Relaxed crystal structures

Ti2WB2C2 (R-3m), relaxed in r2SCAN:
{"group": "R-3m", "cell": {"a": 3.044, "c": 24.876}, "sites": [["W", "3a", 0, 0, 0], ["Ti", "6c", 0, 0, 0.4336], ["C", "6c", 0, 0, 0.2831], ["B", "6c", 0, 0, 0.1648]]}

Ti2WB2C2 (P-6m2), relaxed in r2SCAN:
{"group": "P-6m2", "cell": {"a": 3.016, "c": 8.443}, "sites": [["W", "1a", 0, 0, 0], ["C", "2h", "1/3", "2/3", 0.1532], ["Ti", "2i", "2/3", "1/3", 0.3018], ["B", "1b", 0, 0, 0.5], ["B", "1d", "1/3", "2/3", 0.5]]}

Ti3B2N2 (R-3m), relaxed in r2SCAN:
{"group": "R-3m", "cell": {"a": 3, "c": 48.884}, "sites": [["Ti", "3a", 0, 0, 0], ["Ti", "6c", 0, 0, 0.2835], ["Ti", "6c", 0, 0, 0.4336], ["Ti", "3b", 0, 0, 0.5], ["N", "6c", 0, 0, 0.3586], ["N", "6c", 0, 0, 0.0742], ["B", "6c", 0, 0, 0.1341], ["B", "6c", 0, 0, 0.2001]]}

Ti5MoB4C2N2 (R-3m), relaxed in r2SCAN:
{"group": "R-3m", "cell": {"a": 3.017, "c": 49.403}, "sites": [["Mo", "3a", 0, 0, 0], ["Ti", "6c", 0, 0, 0.2826], ["Ti", "6c", 0, 0, 0.4345], ["Ti", "3b", 0, 0, 0.5], ["C", "6c", 0, 0, 0.3596], ["N", "6c", 0, 0, 0.0755], ["B", "6c", 0, 0, 0.1346], ["B", "6c", 0, 0, 0.1998]]}

Be3Ti4N6 (R3m), relaxed in r2SCAN:
{"group": "R3m", "cell": {"a": 2.947, "c": 44.072}, "sites": [["Ti", "3a", 0, 0, 0.0285], ["Ti", "3a", 0, 0, 0.4163], ["Ti", "3a", 0, 0, 0.8068], ["Ti", "3a", 0, 0, 0.194], ["Be", "3a", 0, 0, 0.5731], ["Be", "3a", 0, 0, 0.9401], ["Be", "3a", 0, 0, 0.6484], ["N", "3a", 0, 0, 0.3322], ["N", "3a", 0, 0, 0.7221], ["N", "3a", 0, 0, 0.1115], ["N", "3a", 0, 0, 0.5008], ["N", "3a", 0, 0, 0.8922], ["N", "3a", 0, 0, 0.6107]]}

MgBe2Ti4N6 (R3m), relaxed in r2SCAN:
{"group": "R3m", "cell": {"a": 2.978, "c": 44.767}, "sites": [["Ti", "3a", 0, 0, 0.3609], ["Ti", "3a", 0, 0, 0.0797], ["Ti", "3a", 0, 0, 0.8024], ["Ti", "3a", 0, 0, 0.5231], ["Mg", "3a", 0, 0, 0.2443], ["Be", "3a", 0, 0, 0.9537], ["Be", "3a", 0, 0, 0.6499], ["N", "3a", 0, 0, -0.0055], ["N", "3a", 0, 0, 0.7198], ["N", "3a", 0, 0, 0.4411], ["N", "3a", 0, 0, 0.1627], ["N", "3a", 0, 0, 0.8831], ["N", "3a", 0, 0, 0.6115]]}

Li2Ti5N6 (R-3m), relaxed in PBEsol:
{"group": "R-3m", "cell": {"a": 2.993, "c": 45.377}, "sites": [["Ti", "3a", 0, 0, 0], ["Ti", "6c", 0, 0, 0.2801], ["Ti", "6c", 0, 0, 0.4401], ["N", "6c", 0, 0, 0.3598], ["N", "6c", 0, 0, 0.0799], ["N", "6c", 0, 0, 0.2013], ["Li", "6c", 0, 0, 0.1507]]}

LiBeSc2Ti4N7 (R3m), relaxed in r2SCAN:
{"group": "R3m", "cell": {"a": 3.06, "c": 52.2}, "sites": [["Sc", "3a", 0, 0, 0.6905], ["Ti", "3a", 0, 0, 0.0731], ["Ti", "3a", 0, 0, 0.4517], ["Ti", "3a", 0, 0, 0.832], ["Ti", "3a", 0, 0, 0.2105], ["Sc", "3a", 0, 0, 0.592], ["Be", "3a", 0, 0, 0.9651], ["Li", "3a", 0, 0, 0.3215], ["N", "3a", 0, 0, -0.0008], ["N", "3a", 0, 0, 0.3833], ["N", "3a", 0, 0, 0.7625], ["N", "3a", 0, 0, 0.1419], ["N", "3a", 0, 0, 0.5211], ["N", "3a", 0, 0, 0.9008], ["N", "3a", 0, 0, 0.2853]]}

ScTi6B4N5 (R3m), relaxed in PBEsol:
{"group": "R3m", "cell": {"a": 3.006, "c": 56.064}, "sites": [["Ti", "3a", 0, 0, 0], ["Ti", "3a", 0, 0, 0.3755], ["Sc", "3a", 0, 0, 0.7546], ["Ti", "3a", 0, 0, 0.1323], ["Ti", "3a", 0, 0, 0.5087], ["Ti", "3a", 0, 0, 0.8853], ["Ti", "3a", 0, 0, 0.9426], ["N", "3a", 0, 0, 0.6883], ["N", "3a", 0, 0, 0.0636], ["N", "3a", 0, 0, 0.4445], ["N", "3a", 0, 0, 0.8209], ["N", "3a", 0, 0, 0.1965], ["B", "3a", 0, 0, 0.2478], ["B", "3a", 0, 0, 0.5805], ["B", "3a", 0, 0, 0.6373], ["B", "3a", 0, 0, 0.3044]]}

Ti4TaB4N3 (P-3m1), relaxed in PBEsol:
{"group": "P-3m1", "cell": {"a": 2.999, "c": 13.894}, "sites": [["Ta", "1a", 0, 0, 0], ["B", "2d", "1/3", "2/3", 0.1206], ["B", "2d", "1/3", "2/3", 0.8773], ["Ti", "2c", 0, 0, 0.2363], ["N", "2d", "1/3", "2/3", 0.3264], ["Ti", "2d", "1/3", "2/3", 0.586], ["N", "1b", 0, 0, 0.5]]}

HfTi5B4N4 (R-3m), relaxed in r2SCAN:
{"group": "R-3m", "cell": {"a": 3.033, "c": 49.486}, "sites": [["Hf", "3a", 0, 0, 0], ["Ti", "6c", 0, 0, 0.2812], ["Ti", "6c", 0, 0, 0.4346], ["Ti", "3b", 0, 0, 0.5], ["N", "6c", 0, 0, 0.3609], ["N", "6c", 0, 0, 0.0758], ["B", "6c", 0, 0, 0.1346], ["B", "6c", 0, 0, 0.1995]]}

MgBe2Ti5CN6 (R3m), relaxed in r2SCAN:
{"group": "R3m", "cell": {"a": 2.996, "c": 52.01}, "sites": [["C", "3a", 0, 0, 0], ["Ti", "3a", 0, 0, 0.6916], ["Ti", "3a", 0, 0, 0.0721], ["Ti", "3a", 0, 0, 0.4524], ["Ti", "3a", 0, 0, 0.8328], ["Ti", "3a", 0, 0, 0.2131], ["Mg", "3a", 0, 0, 0.5938], ["Be", "3a", 0, 0, 0.9635], ["Be", "3a", 0, 0, 0.3219], ["N", "3a", 0, 0, 0.3821], ["N", "3a", 0, 0, 0.7624], ["N", "3a", 0, 0, 0.1425], ["N", "3a", 0, 0, 0.5229], ["N", "3a", 0, 0, 0.9021], ["N", "3a", 0, 0, 0.2881]]}

Be3Ti4N6 (P-6m2), relaxed in r2SCAN:
{"group": "P-6m2", "cell": {"a": 2.939, "c": 14.807}, "sites": [["N", "1a", 0, 0, 0], ["Ti", "2h", "1/3", "2/3", 0.0906], ["N", "2i", "2/3", "1/3", 0.1709], ["Ti", "2g", 0, 0, 0.2502], ["N", "2h", "1/3", "2/3", 0.3413], ["Be", "2i", "2/3", "1/3", 0.3881], ["N", "1f", "2/3", "1/3", 0.5], ["Be", "1d", "1/3", "2/3", 0.5]]}

MgBe2Ti4N6 (P3m1), relaxed in r2SCAN:
{"group": "P3m1", "cell": {"a": 2.959, "c": 15.251}, "sites": [["N", "1a", 0, 0, 0], ["Ti", "1b", "1/3", "2/3", 0.0953], ["N", "1c", "2/3", "1/3", 0.1773], ["Ti", "1b", "1/3", "2/3", 0.2669], ["N", "1a", 0, 0, 0.3442], ["Ti", "1c", "2/3", "1/3", 0.423], ["N", "1b", "1/3", "2/3", 0.51], ["Ti", "1c", "2/3", "1/3", 0.5956], ["N", "1a", 0, 0, 0.6724], ["Mg", "1b", "1/3", "2/3", 0.755], ["N", "1c", "2/3", "1/3", 0.8539], ["Be", "1a", 0, 0, 0.8801], ["Be", "1c", "2/3", "1/3", 0.9674]]}

TiN (P63/mmc), relaxed in r2SCAN:
{"group": "P6_3/mmc", "cell": {"a": 2.982, "c": 19.84}, "sites": [["N", "2a", 0, 0, 0], ["Ti", "4f", "1/3", "2/3", 0.0631], ["N", "4f", "1/3", "2/3", 0.6234], ["Ti", "4e", 0, 0, 0.1832], ["N", "2c", "1/3", "2/3", 0.25]]}

Be3AlTi4N7 (P3m1), relaxed in r2SCAN:
{"group": "P3m1", "cell": {"a": 2.975, "c": 17.116}, "sites": [["Ti", "1b", "1/3", "2/3", 0.0756], ["Ti", "1a", 0, 0, 0.2132], ["Ti", "1c", "2/3", "1/3", 0.36], ["Ti", "1b", "1/3", "2/3", 0.4995], ["Be", "1a", 0, 0, 0.6193], ["Al", "1c", "2/3", "1/3", 0.7499], ["Be", "1a", 0, 0, 0.8724], ["Be", "1c", "2/3", "1/3", 0.9586], ["N", "1a", 0, 0, -0.0057], ["N", "1c", "2/3", "1/3", 0.1434], ["N", "1b", "1/3", "2/3", 0.2867], ["N", "1a", 0, 0, 0.4303], ["N", "1c", "2/3", "1/3", 0.5748], ["N", "1a", 0, 0, 0.7154], ["N", "1c", "2/3", "1/3", 0.8618]]}

Be3AlTi4N7 (P3m1), relaxed in PBEsol:
{"group": "P3m1", "cell": {"a": 2.963, "c": 17.04}, "sites": [["Ti", "1b", "1/3", "2/3", 0.0756], ["Ti", "1a", 0, 0, 0.2127], ["Ti", "1c", "2/3", "1/3", 0.359], ["Ti", "1b", "1/3", "2/3", 0.4979], ["Be", "1a", 0, 0, 0.6171], ["Al", "1c", "2/3", "1/3", 0.7492], ["Be", "1a", 0, 0, 0.8724], ["Be", "1c", "2/3", "1/3", 0.9591], ["N", "1a", 0, 0, -0.0054], ["N", "1c", "2/3", "1/3", 0.1433], ["N", "1b", "1/3", "2/3", 0.2859], ["N", "1a", 0, 0, 0.4289], ["N", "1c", "2/3", "1/3", 0.5732], ["N", "1a", 0, 0, 0.7137], ["N", "1c", "2/3", "1/3", 0.8618]]}
